Relaxed structures: In0.1875Al0.125Ga0.6875As/In0.125Ga0.875As0.8125Sb0.1875 on GaAs(001)

Each layer is strained to the substrate's lattice, and an alloy is one quasirandom cell.

A superlattice of the two layers (Al2As43Ga37In9Sb5), relaxed in r2SCAN:
96
Lattice="7.9917 0 0 0 7.9917 0 0 0 35.2009" pbc="T T T"
Ga 7.98 4.013 0.706
In 0.023 7.961 0.705
In 3.965 0.066 0.825
Ga 3.998 3.95 0.889
As 1.938 4.005 2.212
As 6.046 3.981 2.217
As 6.025 0.011 2.367
As 1.956 7.987 2.417
Ga 6.045 2.039 3.708
Ga 1.943 2.054 3.705
Ga 1.964 5.94 3.713
Ga 6.018 5.951 3.682
As 3.994 2.102 5.035
As 3.999 5.894 5.049
As 7.99 2.004 5.183
As 7.979 5.985 5.155
Ga 3.998 3.995 6.546
In 3.994 0.005 6.558
Ga 7.989 4.003 6.568
Al 7.99 7.982 6.588
As 2.002 3.989 7.96
As 5.991 3.996 7.962
As 1.903 7.988 8.093
As 6.084 7.991 8.094
Al 1.981 2.036 9.428
Ga 6.013 2.045 9.43
Ga 1.983 5.942 9.426
Ga 6.011 5.946 9.43
As 3.996 2.074 10.797
As 3.997 5.921 10.802
As 0.004 2.105 10.852
As 0.003 5.891 10.857
Ga 3.996 3.997 12.277
In 4.011 0.003 12.353
In 7.986 0.005 12.369
Ga 0.006 3.995 12.372
As 5.957 4.002 13.735
As 2.042 3.989 13.751
As 2.012 0.009 13.973
As 5.99 0 14.003
Ga 2.033 5.936 15.242
Ga 2.045 2.058 15.273
Ga 5.961 2.087 15.258
Ga 5.974 5.91 15.269
As 0.001 2.147 16.59
As 0.023 5.854 16.602
As 4.012 2.04 16.747
As 3.989 5.949 16.711
In 7.937 0.013 18.013
Ga 4.05 7.971 18.092
Ga 0.042 3.991 18.156
Ga 3.973 4.013 18.207
As 6.026 4.06 19.519
As 5.932 7.914 19.607
Sb 2.052 0.03 19.722
As 1.981 3.973 19.672
Ga 6.057 5.949 21.024
In 5.981 2.029 21.112
Ga 1.9 5.895 21.155
Ga 2.003 2.101 21.26
Sb 4.022 5.955 22.609
As 7.937 5.958 22.596
As 0.042 2.031 22.692
As 3.949 2.052 22.714
Ga 7.923 7.973 24.014
Ga 4.074 0.072 24.095
Ga 7.982 4.01 24.119
Ga 3.997 3.941 24.204
As 6.016 0.015 25.557
As 1.992 3.992 25.572
As 5.997 3.986 25.555
Sb 1.983 7.985 25.584
Ga 5.994 2.024 26.986
Ga 5.982 5.972 26.967
Ga 2.003 2.092 27.082
Ga 2.016 5.889 27.069
As 7.964 2.114 28.4
As 7.975 5.879 28.384
As 4.029 2.016 28.478
As 4.019 5.968 28.459
In 7.942 0.001 29.853
Ga 4.008 4.006 29.926
Ga 7.981 3.995 29.915
Ga 4.048 7.974 29.872
As 6.005 4.051 31.311
As 1.987 3.977 31.351
As 5.913 7.914 31.42
Sb 2.075 0.029 31.536
Ga 6.043 5.939 32.819
In 5.962 2.03 32.925
Ga 1.921 5.843 32.899
Ga 2.015 2.161 32.999
As 7.96 5.886 34.329
As 0.069 2.098 34.436
Sb 4.006 5.88 34.403
As 3.914 2.136 34.506
